Relaxed structures: amorphous SiO2/HfO2 with an oxide layer of 75% Ge and 25% Ag

Each slab has the added oxide between SiO2 below and HfO2 above. Learned potentials melted, quenched and relaxed it. DFT then relaxed only its middle, for up to 12 steps.

A slab (Ag2Ge6Hf24O109Si24), relaxed in r2SCAN:
165
Lattice="10.5 0 0 0 10.5 0 0 0 29" pbc="T T F"
O 9.397 2.346 5.331
O 8.346 4.826 5.338
O 0.727 4.237 5.365
Si 9.644 3.925 5.733
O 1.41 1.772 5.801
O 10.32 10.194 5.822
O 6.551 6.678 5.945
O 3.377 3.662 6.008
Si 10.37 1.303 6.117
Si 1.814 3.294 6.211
O 2.364 9.515 6.326
Si 7.235 5.285 6.455
O 6.019 4.172 6.6
O 4.699 8.564 6.55
Si 0.819 9.331 6.777
O 4.219 6.012 6.87
Si 5.361 7.169 6.937
Si 4.443 4.417 6.992
O 0.429 7.787 7.105
O 9.6 4.135 7.32
Si 3.451 9.07 7.454
O 9.992 1.498 7.699
O 1.483 3.366 7.809
O 7.773 5.666 7.964
O 2.749 7.837 8.292
O 0.869 9.965 8.277
Si 0.24 4.218 8.439
O 4.112 3.984 8.517
O 0.948 5.666 8.55
Si 1.226 7.245 8.454
O 5.928 7.349 8.465
O 4.053 10.207 8.457
Si 10.428 0.563 8.952
Si 7.192 6.613 9.128
O 8.953 10.479 9.412
O 9.832 3.815 9.749
O 8.247 7.659 9.806
Si 4.552 0.153 9.912
Si 3.664 3.278 9.948
O 6.201 0.183 10.034
O 1.345 7.769 10.046
O 4.16 1.729 10.081
O 0.697 1.108 10.229
O 6.652 5.64 10.28
O 2.09 3.226 10.432
Si 7.773 0.365 10.468
O 3.735 9.512 10.766
O 8.13 1.91 10.904
Si 2.721 8.191 10.941
Si 9.09 3.249 11.118
O 4.287 4.25 11.063
O 3.748 6.903 11.093
Si 1.222 2.176 11.347
Si 8.473 8.128 11.372
O 7.908 9.667 11.617
Si 7.085 5.582 11.832
O 9.991 8.036 11.812
O 8.167 4.358 11.89
O 10.391 2.851 11.998
Si 4.16 5.58 11.968
O 7.684 7.029 12.266
O 2.018 8.546 12.347
O 2.036 1.411 12.498
O 5.676 5.548 12.654
Si 0.559 8.289 13
O 3.078 5.44 13.147
O 0.015 9.57 13.766
O 0.745 6.953 13.919
Ag 6.799 10.265 13.861
O 4.186 1.37 14.027
Si 2.528 1.562 14.059
Ge 2.332 6.423 14.384
O 6.845 2.151 14.453
O 2.255 3.083 14.498
O 3.326 7.781 14.773
O 9.689 1.642 14.926
Ag 6.661 5.348 14.898
Si 5.277 2.124 15.009
O 1.752 0.581 15.126
Ge 10.41 0.018 15.226
O 4.771 3.672 15.244
O 5.816 8.678 15.205
O 8.586 6.712 15.48
Ge 8.284 2.481 15.56
O 8.608 4.153 15.621
O 8.686 9.913 15.656
O 2.229 5.354 15.783
Ge 3.101 3.772 15.901
Hf 7.58 8.267 16.052
Ge 4.382 7.974 16.176
O 5.306 1.361 16.383
O 5.487 6.62 16.621
O 0.282 9.997 16.938
O 7.809 1.998 17.235
O 2.639 2.639 17.157
Hf 8.964 5.526 17.187
O 4.13 9.411 17.239
O 0.258 4.486 17.491
O 3.175 7.257 17.501
O 3.826 4.678 17.641
O 0.121 1.78 17.731
O 6.956 4.704 17.659
O 0.147 6.968 17.661
O 7.232 9.757 17.713
Hf 1.879 0.723 17.8
O 7.766 7.23 17.754
Hf 9.056 0.457 17.902
Hf 1.812 5.747 17.954
Hf 5.484 0.328 18.06
Ge 5.423 5.51 18.132
O 3.716 1.044 18.63
O 1.863 9.503 19.013
Hf 3.559 3.059 19.146
Hf 0.143 3.207 19.171
Hf 7.254 3.181 19.164
O 8.923 4.311 19.177
Hf 0.175 8.177 19.247
Hf 3.605 8.398 19.154
Hf 7.343 8.356 19.301
O 9.156 9.534 19.291
O 5.365 4.104 19.434
O 1.945 4.301 19.417
O 5.4 6.807 19.411
O 5.946 1.599 19.54
O 5.42 9.311 19.505
O 8.892 1.714 19.607
O 1.733 1.777 19.643
O 1.943 6.978 19.677
O 8.999 7.067 19.817
O 0.204 2.85 21.312
O 3.71 2.846 21.31
O 7.21 2.848 21.311
O 0.202 8.101 21.325
O 3.709 8.097 21.322
O 7.21 8.1 21.324
O 0.211 0.321 21.511
O 3.711 0.319 21.508
O 7.212 0.319 21.511
O 0.212 5.574 21.518
O 3.712 5.572 21.514
O 7.213 5.573 21.516
Hf 1.961 1.435 21.793
Hf 5.463 1.434 21.794
Hf 8.961 1.437 21.796
Hf 1.962 6.687 21.808
Hf 5.463 6.686 21.807
Hf 8.961 6.69 21.811
Hf 0.212 4.098 22.899
Hf 3.712 4.097 22.896
Hf 7.213 4.096 22.899
Hf 0.21 9.354 22.906
Hf 3.711 9.353 22.903
Hf 7.211 9.352 22.905
O 1.962 0 23.324
O 5.46 -0.001 23.325
O 8.962 0.001 23.327
O 1.96 2.804 23.264
O 5.461 2.803 23.265
O 8.96 2.804 23.271
O 1.965 5.245 23.33
O 5.462 5.244 23.329
O 8.963 5.245 23.331
O 1.959 8.058 23.278
O 5.46 8.057 23.279
O 8.959 8.058 23.286

A slab (Ag2Ge6Hf24O109Si24), relaxed in r2SCAN:
165
Lattice="10.5 0 0 0 10.5 0 0 0 29" pbc="T T F"
O 6.332 1.3 5.244
O 9.19 0.723 5.264
O 3.861 0.31 5.407
O 1.359 10.039 5.49
O 3.289 8.157 5.671
O 3.444 5.372 5.823
Si 7.74 1.018 6.018
Si 10.483 0.13 6.136
Si 4.929 1.329 6.097
Si 2.856 9.693 6.053
O 4.402 2.863 6.177
Si 3.821 6.833 6.45
O 5.456 6.79 6.467
O 7.414 4.981 6.737
O 1.947 3.514 6.823
Si 3.469 4.04 6.773
O 8.003 7.577 6.833
O 7.447 10.14 6.8
O 0.426 1.409 7.006
O 7.867 2.301 7.005
O 9.841 3.925 6.971
O 9.927 9.384 7.009
Si 6.879 6.454 7.161
Si 0.567 2.962 7.397
Si 8.284 3.799 7.432
Si 8.409 9.022 7.438
O 5.157 0.792 7.631
O 3.045 9.826 7.683
O 3.082 6.84 7.928
O 3.98 4.497 8.278
O 5.314 8.679 8.451
Si 4.472 10.071 8.457
O 6.716 6.516 8.781
O 0.556 2.949 9.015
O 8.104 3.951 9.024
O 8.279 9.181 9.03
Si 3.434 5.798 9.079
Si 5.687 7.509 9.532
O 8.426 1.221 9.592
O 2.065 5.538 9.829
O 4.456 6.589 10.027
O 4.253 10.268 10.041
Si 7.997 2.712 10.084
Si 8.695 10.236 10.208
Si 0.304 3.05 10.643
O 6.498 2.638 10.655
O 10.207 10.024 10.764
O 6.207 8.136 10.879
O 9.2 3.132 11.107
O 0.928 1.737 11.265
O 4.476 4.262 11.349
Si 1.58 5.672 11.347
O 0.427 6.78 11.444
Si 3.736 0.18 11.519
O 4.003 1.779 11.469
O 7.762 10.016 11.524
Si 5.195 2.846 11.606
O 0.951 4.204 11.572
O 2.22 10.136 11.683
Si 0.734 0.252 11.811
O 8.538 7.503 11.942
Si 7.286 8.528 11.97
O 2.725 6.112 12.402
Si 9.933 7.12 12.657
Ag 7.775 4.398 12.799
Ge 4.249 5.334 12.764
O 5.876 5.99 12.773
O 4.507 10.156 12.85
O 5.855 2.812 13.111
O 0.214 0.383 13.355
O 6.651 8.445 13.441
O 9.75 5.792 13.591
O 0.06 8.29 13.55
O 3.643 4.166 14.004
Ge 6.226 6.961 14.343
Si 4.336 0.009 14.454
Ge 10.187 9.681 14.528
O 3.79 1.545 14.63
Ge 4.815 2.942 14.562
O 4.529 6.521 14.684
O 8.46 9.921 14.715
Ag 1.373 4.315 14.897
O 7.369 5.728 14.885
O 5.858 0.082 15.09
O 3.242 9.596 15.175
Ge 9.086 5.782 15.283
Si 7.1 9.642 15.545
O 5.848 3.329 15.848
O 9.719 4.243 15.806
O 6.397 8.15 15.798
O 9.479 7.28 16.015
O 2.307 7.105 16.133
O 0.398 9.67 16.126
Ge 3.714 6.155 16.18
O 3.488 4.519 16.734
Hf 2.29 8.986 16.856
O 7.51 9.817 17.155
O 4.694 6.799 17.509
O 7.863 2.048 17.644
O 7.763 4.562 17.644
O 0.729 2.166 17.681
O 4.228 9.494 17.663
O 4.215 2.115 17.806
Hf 6.18 3.197 17.817
O 0.865 4.713 17.759
Hf 9.454 8.376 17.754
Hf 9.562 3.56 17.857
Hf 2.428 3.333 18.044
O 7.713 7.338 17.971
O 0.822 7.813 18.005
Hf 5.962 8.457 17.977
O 2.153 10.223 18.572
O 9.539 10.117 18.884
Hf 4.163 0.574 19.071
Hf 7.752 0.732 19.142
Hf 0.653 0.855 19.228
O 5.824 4.707 19.183
Hf 7.714 5.836 19.246
Hf 0.839 6.157 19.212
Hf 4.217 5.955 19.349
O 6.06 10.033 19.297
O 9.526 4.845 19.408
O 2.681 4.669 19.47
O 6.092 2.021 19.603
O 2.47 1.976 19.701
O 9.461 2.099 19.675
O 2.607 7.223 19.726
O 5.897 7.289 19.72
O 9.524 7.316 19.652
O 0.763 0.873 21.333
O 4.259 0.874 21.335
O 7.762 0.873 21.334
O 0.763 6.124 21.338
O 4.26 6.123 21.339
O 7.759 6.125 21.338
O 0.76 3.395 21.526
O 4.261 3.395 21.531
O 7.761 3.395 21.529
O 0.76 8.645 21.529
O 4.264 8.648 21.528
O 7.76 8.645 21.532
Hf 2.51 2.277 21.819
Hf 6.01 2.278 21.819
Hf 9.511 2.277 21.819
Hf 2.512 7.528 21.822
Hf 6.01 7.526 21.825
Hf 9.511 7.527 21.823
Hf 0.761 4.861 22.917
Hf 4.26 4.861 22.92
Hf 7.761 4.861 22.918
Hf 0.761 10.112 22.915
Hf 4.262 10.112 22.916
Hf 7.761 10.111 22.918
O 2.51 0.901 23.291
O 6.012 0.895 23.286
O 9.511 0.897 23.288
O 2.508 3.71 23.346
O 6.012 3.706 23.348
O 9.511 3.708 23.346
O 6.008 6.146 23.294
O 9.511 6.148 23.292
O 2.511 6.152 23.294
O 2.512 8.961 23.345
O 9.512 8.957 23.349
O 6.01 8.955 23.353

A slab (Ag2Ge6Hf24O109Si24), relaxed in r2SCAN:
165
Lattice="10.5 0 0 0 10.5 0 0 0 29" pbc="T T F"
O 3.067 4.83 5.265
O 4.667 7.1 5.333
O 5.625 4.54 5.385
O 2.52 8.545 5.46
O 5.421 1.825 5.645
O 1.335 2.779 5.674
O 0.708 10.421 5.717
Si 4.436 5.567 5.779
O 0.04 7.7 5.795
O 4.965 9.688 5.777
O 9.241 5.176 5.905
O 7.597 3.036 6.144
Si 4.02 8.399 6.069
O 3.071 0.876 6.166
Si 5.995 3.208 6.25
Si 1.106 8.886 6.177
Si 1.522 1.25 6.28
Si 2.011 4.146 6.307
Si 4.64 0.647 6.411
Si 10.241 6.297 6.573
O 1.077 5.396 6.761
Si 8.636 4.002 6.875
O 4.352 5.691 7.4
O 9.753 3.099 7.616
O 2.792 3.655 7.66
O 3.855 8.33 7.699
O 1.115 1.322 7.825
O 5.402 3.393 7.774
O 1.316 8.785 7.804
O 5.012 0.699 7.995
O 7.817 4.798 8.031
O 9.558 6.74 7.992
Si 4.153 4.334 8.259
Si 10.461 2.067 8.633
Si 2.661 8.774 8.721
Si 8.626 5.834 8.96
Si 4.34 0.744 9.44
O 9.547 0.966 9.403
O 3.102 10.188 9.422
O 3.759 2.186 9.818
O 0.674 2.964 9.769
O 3.828 4.642 9.802
O 7.671 6.845 9.779
O 2.629 7.758 10.002
O 9.271 4.917 10.132
O 5.546 0.692 10.49
O 6.434 8.876 10.598
Si 3.66 3.395 10.866
Si 9.559 0.466 10.954
Si 6.926 7.415 11.094
O 10.141 9.465 11.117
Si 0.791 2.88 11.37
O 10.323 6.801 11.45
Si 6.553 10.301 11.351
O 8.031 0.457 11.469
O 5.818 6.304 11.518
Si 2.95 7.75 11.604
O 2.355 2.986 11.731
Si 9.681 5.316 11.65
O 10.485 1.518 11.819
O 4.708 3.903 11.992
O 0.204 4.169 12.114
O 3.34 6.265 12.149
Si 0.076 8.254 12.096
O 4.094 8.795 12.083
Si 4.758 5.483 12.416
O 7.734 7.794 12.427
O 1.657 8.319 12.381
O 8.605 5.344 12.843
O 5.974 10.358 12.87
Si 4.477 9.856 13.244
O 3.421 0.617 13.273
O 9.947 8.299 13.599
O 5.07 5.443 14.018
Hf 8.369 6.889 14.092
Ge 2.275 1.063 14.549
O 6.617 2.93 14.473
O 1.65 2.768 14.629
O 0.989 10.446 14.571
Ag 8.51 1.784 14.675
O 4.709 9.191 14.691
Ge 6.039 4.414 15.102
Ag 5.134 1.672 15.26
O 7.386 5.551 15.352
O 7.074 8.03 15.36
O 2.41 8.079 15.449
Hf 0.515 8.662 15.377
O 9.897 6.785 15.532
O 3.25 0.909 15.991
O 9.345 9.945 15.959
Ge 3.927 8.547 16.082
Ge 0.914 3.141 16.187
O 10.009 2.127 16.362
Ge 7.776 9.278 16.371
O 6.423 10.496 16.55
O 5.512 4.623 16.828
O 0.608 4.638 17.136
Hf 6.601 6.414 17.123
O 4.806 7.362 17.052
O 8.293 7.687 17.406
O 0.652 8.016 17.362
O 2.045 2.692 17.467
Hf 9.972 6.338 17.527
O 3.987 9.592 17.542
O 1.151 0.021 17.869
Hf 9.777 0.791 17.945
O 8.227 5.2 17.888
Hf 3.004 0.896 18.073
O 8.132 10.011 18.116
Ge 6.498 0.707 18.208
O 5.03 1.767 18.267
O 7.759 1.959 18.328
O 10.149 2.372 19.112
O 6.405 7.422 19.121
Hf 1.297 3.634 19.212
Hf 8.354 3.712 19.204
Hf 4.502 8.438 19.191
Hf 1.193 8.766 19.18
Hf 4.552 3.559 19.258
O 2.802 7.543 19.283
O 9.946 7.399 19.416
Hf 8.251 8.419 19.365
O 2.922 2.283 19.628
O 3.008 4.8 19.59
O 6.155 10.122 19.602
O 6.396 4.345 19.678
O 10.077 4.802 19.693
O 2.963 10.048 19.719
O 9.933 10.004 19.723
O 1.183 3.614 21.341
O 4.68 3.612 21.342
O 8.18 3.613 21.34
O 1.181 8.864 21.339
O 4.68 8.862 21.34
O 8.181 8.863 21.338
O 1.183 0.891 21.534
O 4.682 0.89 21.535
O 8.181 0.889 21.533
O 1.182 6.14 21.535
O 4.682 6.138 21.537
O 8.183 6.139 21.533
Hf 2.931 5.026 21.826
Hf 6.431 5.026 21.826
Hf 9.932 5.026 21.825
Hf 2.931 10.277 21.824
Hf 6.431 10.277 21.823
Hf 9.932 10.277 21.822
Hf 1.183 2.362 22.924
Hf 4.682 2.361 22.925
Hf 8.182 2.361 22.924
Hf 1.182 7.613 22.924
Hf 4.683 7.612 22.925
Hf 8.182 7.612 22.921
O 2.933 1.214 23.348
O 6.432 1.216 23.348
O 9.931 1.214 23.347
O 2.929 3.657 23.301
O 6.431 3.658 23.3
O 9.931 3.655 23.297
O 2.932 6.465 23.35
O 6.433 6.467 23.348
O 9.932 6.465 23.349
O 2.929 8.907 23.298
O 6.432 8.907 23.297
O 9.93 8.906 23.295

A slab (Ag2Ge6Hf24O109Si24), relaxed in r2SCAN:
165
Lattice="10.5 0 0 0 10.5 0 0 0 29" pbc="T T F"
O 4.816 9.271 5.276
O 5.303 1.534 5.402
O 2.946 6.941 5.499
O 7.318 10.379 5.487
O 1.127 8.597 5.59
O 5.71 4.229 5.703
Si 5.718 0.02 5.849
O 1.994 0.681 5.919
O 5.503 6.865 5.984
Si 4.252 7.87 5.992
O 0.053 6.23 6.066
O 3.381 3.003 6.25
O 7.854 5.862 6.202
Si 1.434 7.113 6.185
O 9.991 10.393 6.193
Si 5.011 2.874 6.284
O 0.699 2.908 6.359
Si 1.025 9.971 6.418
Si 8.499 0.38 6.499
O 8.59 2.023 6.477
Si 6.28 5.552 6.49
Si 2.096 2.129 6.675
Si 9.253 5.872 7.034
Si 9.8 2.844 7.206
O 5.594 0.103 7.473
O 3.852 8.416 7.458
O 9.397 4.352 7.573
O 5.571 2.79 7.829
O 1.685 7.072 7.804
O 1.512 9.627 7.948
O 8.112 10.235 7.942
O 6.005 5.307 8.091
O 2.183 1.842 8.28
O 9.069 6.907 8.297
Si 2.499 8.381 8.34
O 10.091 1.973 8.543
Si 6.66 10.375 8.654
Si 5.738 3.947 8.967
Si 0.982 1.765 9.374
O 6.266 8.982 9.359
O 6.692 0.998 9.797
O 4.362 4.064 9.816
Si 9.213 7.263 9.892
O 2.916 8.278 9.913
O 6.966 3.705 9.969
O 9.979 8.678 10.107
O 0.93 0.371 10.169
O 1.165 2.941 10.455
O 9.948 6.044 10.676
O 7.787 7.412 10.679
Si 6.599 8.482 10.854
O 9.002 0.556 11.045
Si 10.292 10.04 10.958
Si 7.418 0.758 11.232
Si 3.61 7.653 11.243
Si 4.103 4.556 11.346
O 3.456 6.04 11.251
O 5.261 7.778 11.422
Si 6.963 3.646 11.595
O 6.864 9.813 11.785
Si 1.46 3.178 12.029
O 8.343 4.339 12.022
O 7.027 2.078 12.088
O 3.033 3.646 12.146
O 5.574 4.383 12.066
Si 9.673 5.259 12.075
O 0.485 4.41 12.463
O 0.255 9.738 12.454
O 3.262 8.374 12.643
O 1.274 1.918 12.989
O 9.408 6.314 13.286
O 6.825 7.505 13.576
Hf 4.912 7.889 13.92
Ag 1.299 7.681 14.049
Hf 0.424 0.369 14.121
O 3.434 6.372 14.229
Ge 7.969 6.412 14.301
O 6.954 4.981 14.424
Ag 2.799 2.955 14.82
O 9.631 1.674 14.865
O 10.314 9.153 15.067
O 5.29 9.408 15.149
O 1.994 0.447 15.311
O 6.814 2.21 15.614
O 4.735 4.096 15.647
O 7.697 10.195 15.628
Ge 3.95 5.66 15.741
Ge 6.143 0.556 15.816
O 4.419 1.174 15.81
Ge 6.617 3.948 15.821
O 8.692 6.925 15.825
O 5.209 6.951 15.841
Ge 9.738 2.907 16.047
O 0.871 3.644 16.078
O 8.519 4.157 16.261
Si 3.153 0.361 16.396
Hf 8.975 9.03 16.505
O 3.36 9.322 16.971
O 2.894 5.952 17.087
Hf 5.404 8.425 17.193
O 6.491 4.91 17.419
O 5.98 10.436 17.542
O 7.22 7.875 17.59
Hf 8.309 6.071 17.737
O 10.025 10.177 17.684
O 9.949 2.421 17.764
O 2.743 0.955 17.88
O 10.286 5.55 17.982
Hf 0.961 3.882 18.11
O 2.94 3.85 18.524
O 7.375 2.408 18.599
O 9.302 7.638 18.779
O 4.29 7.764 18.765
Hf 2.878 9.354 18.987
Hf 3.201 6.004 19.09
Hf 10.101 0.916 19.171
Hf 6.425 4.021 19.249
O 1.691 7.66 19.186
Hf 6.437 0.879 19.297
Ge 0.153 6.749 19.408
Hf 3.088 2.081 19.509
O 1.071 2.474 19.594
O 5.055 2.472 19.599
O 8.068 5.1 19.642
O 8.268 0.133 19.8
O 4.827 5.175 19.829
O 1.286 5.305 19.814
O 1.316 10.357 19.814
O 4.476 10.397 19.773
O 3.023 1.211 21.419
O 6.519 1.207 21.42
O 10.023 1.206 21.425
O 3.025 6.46 21.427
O 6.521 6.457 21.429
O 10.02 6.456 21.429
O 3.018 3.934 21.621
O 6.519 3.933 21.621
O 10.024 3.93 21.62
O 3.019 9.185 21.624
O 6.521 9.18 21.619
O 10.02 9.181 21.616
Hf 1.27 5.045 21.914
Hf 4.769 5.047 21.914
Hf 8.272 5.046 21.912
Hf 1.269 10.297 21.906
Hf 4.772 10.294 21.907
Hf 8.27 10.296 21.906
Hf 3.02 2.458 23.006
Hf 6.519 2.459 23.004
Hf 10.021 2.46 23.007
Hf 3.02 7.71 23.011
Hf 6.521 7.708 23.011
Hf 10.021 7.713 23.008
O 1.278 1.164 23.379
O 4.772 1.164 23.378
O 8.263 1.168 23.376
O 1.268 3.604 23.439
O 4.766 3.605 23.435
O 8.272 3.607 23.431
O 1.277 6.417 23.383
O 4.771 6.414 23.389
O 8.272 6.416 23.384
O 1.266 8.858 23.433
O 4.772 8.854 23.432
O 8.271 8.858 23.432

A slab (Ag2Ge6Hf24O109Si24), relaxed in r2SCAN:
165
Lattice="10.5 0 0 0 10.5 0 0 0 29" pbc="T T F"
O 3.835 1.949 5.269
O 5.42 7.312 5.268
O 7.179 9.641 5.43
O 4.566 9.791 5.352
O 4.214 4.76 5.516
O 2.009 0.063 5.703
O 2.869 7.014 5.807
O 0.617 8.298 5.76
Si 5.799 8.831 5.834
O 9.753 10.49 5.761
Si 3.579 0.453 5.912
O 0.619 5.64 5.895
Si 4.319 6.324 6.012
O 7.817 1.751 6.119
Si 3.627 3.347 6.115
Si 8.202 0.136 6.242
O 2.006 3.444 6.293
Si 0.658 9.84 6.258
O 9.778 3.491 6.403
Si 1.352 7.005 6.356
Si 0.667 4.243 6.726
Si 8.435 2.931 7.103
O 5.976 8.555 7.427
O 3.978 0.544 7.49
O 4.425 3.103 7.511
O 7.401 4.099 7.626
O 4.625 6.351 7.614
O 8.092 10.269 7.836
O 0.725 9.852 7.866
O 1.272 7.04 7.989
Si 4.677 1.736 8.349
O 0.771 4.534 8.324
Si 5.634 7.336 8.44
O 8.822 2.155 8.47
O 6.238 1.427 8.673
Si 7.788 0.97 8.884
O 6.863 6.361 8.89
Si 7.096 4.756 9.11
Si 1.176 5.883 9.105
Si 1.175 9.871 9.43
O 2.673 9.286 9.595
O 3.814 1.794 9.673
O 5.044 8.139 9.728
O 5.761 4.176 9.836
O 2.579 5.85 9.902
O 8.427 4.382 9.978
O 1.006 0.826 10.132
O 0.033 6.16 10.199
O 7.81 0.42 10.403
O 0.24 8.959 10.411
Si 3.897 8.898 10.59
O 0.299 3.197 10.732
Si 4.043 1.459 11.222
Si 9.278 3.686 11.151
Si 1.102 1.913 11.339
O 4.319 10.318 11.339
Si 2.985 6.141 11.446
Si 5.435 4.112 11.47
O 3.452 7.712 11.647
O 2.638 1.962 11.844
O 8.56 2.383 11.811
O 5.149 2.495 11.786
O 4.066 5.014 11.819
Si 0 6.121 11.81
Si 8.18 0.803 11.934
Si 10.279 8.964 11.953
O 6.694 4.676 12.192
O 9.644 4.83 12.287
O 1.571 6.089 12.339
O 9.734 7.477 12.269
O 9.273 10.148 12.31
O 0.417 1.645 12.782
O 1.059 9.142 13.039
O 7.129 0.625 13.175
Ag 7.588 4.346 14.026
Ge 1.19 8.165 14.445
Hf 0.092 2.228 14.594
Ge 7.226 1.297 14.803
O 8.644 2.319 14.763
O 5.654 2.088 14.947
O 5.831 5.971 14.873
O 10.451 7.103 14.852
O 0.473 4.051 15.048
Ag 4.133 7.119 15.096
O 2.429 8.356 15.604
O 1.002 0.889 15.706
O 7.572 0.394 16.243
Hf 10.391 5.55 16.186
Ge 6.861 6.064 16.21
O 8.246 4.858 16.327
Ge 4.707 2.196 16.4
O 3.633 3.529 16.531
O 1.932 5.804 16.602
O 7.628 7.563 16.595
O 3.711 0.748 16.686
Ge 1.996 0.733 17.132
O 5.986 2.287 17.709
O 6.032 5.407 17.704
Hf 2.187 7.579 17.741
O 0.104 7.114 17.759
Hf 2.376 4.273 17.925
O 0.092 4.395 17.87
O 1.465 9.7 17.861
Ge 7.605 0.622 18.046
O 1.6 2.232 18.02
O 6.457 9.648 18.102
O 8.667 2.118 18.314
Hf 7.804 4.09 18.378
O 3.883 8.46 18.352
O 8.909 9.889 18.45
Hf 7.819 8.035 18.51
O 8.313 6.006 18.686
O 3.201 6.061 18.707
O 3.959 3.871 19.274
Hf 0.029 2.631 19.429
Hf 5.029 5.704 19.412
Hf 5.011 9.528 19.439
Hf 10.162 5.97 19.515
Hf 0.118 9.366 19.464
O 3.927 0.693 19.57
Hf 5.06 2.258 19.583
O 6.218 7.603 19.808
O 6.668 0.855 19.861
O 6.422 4.119 19.91
O 9.15 4.091 19.917
O 1.309 4.211 19.943
O 1.37 7.729 19.86
O 0.677 0.734 19.974
O 9.258 7.847 19.958
O 0.082 2.439 21.581
O 5.328 2.455 21.58
O 0.086 5.942 21.583
O 5.331 5.945 21.58
O 0.079 9.448 21.576
O 5.329 9.442 21.573
O 2.607 2.449 21.78
O 7.856 2.448 21.775
O 2.609 5.946 21.776
O 7.861 5.943 21.77
O 2.606 9.447 21.768
O 7.853 9.444 21.779
Hf 1.491 0.696 22.062
Hf 6.744 0.697 22.062
Hf 1.494 4.197 22.067
Hf 6.74 4.197 22.065
Hf 1.494 7.697 22.06
Hf 6.743 7.692 22.061
Hf 4.077 2.448 23.166
Hf 9.328 2.444 23.163
Hf 4.079 5.947 23.166
Hf 9.327 5.943 23.163
Hf 4.077 9.446 23.156
Hf 9.33 9.444 23.161
O 0.12 0.692 23.535
O 5.37 0.698 23.528
O 0.12 4.192 23.537
O 5.371 4.2 23.54
O 0.121 7.699 23.529
O 5.371 7.697 23.532
O 2.93 0.695 23.587
O 8.181 0.697 23.589
O 2.93 4.2 23.597
O 8.179 4.197 23.591
O 2.93 7.7 23.587
O 8.181 7.69 23.589
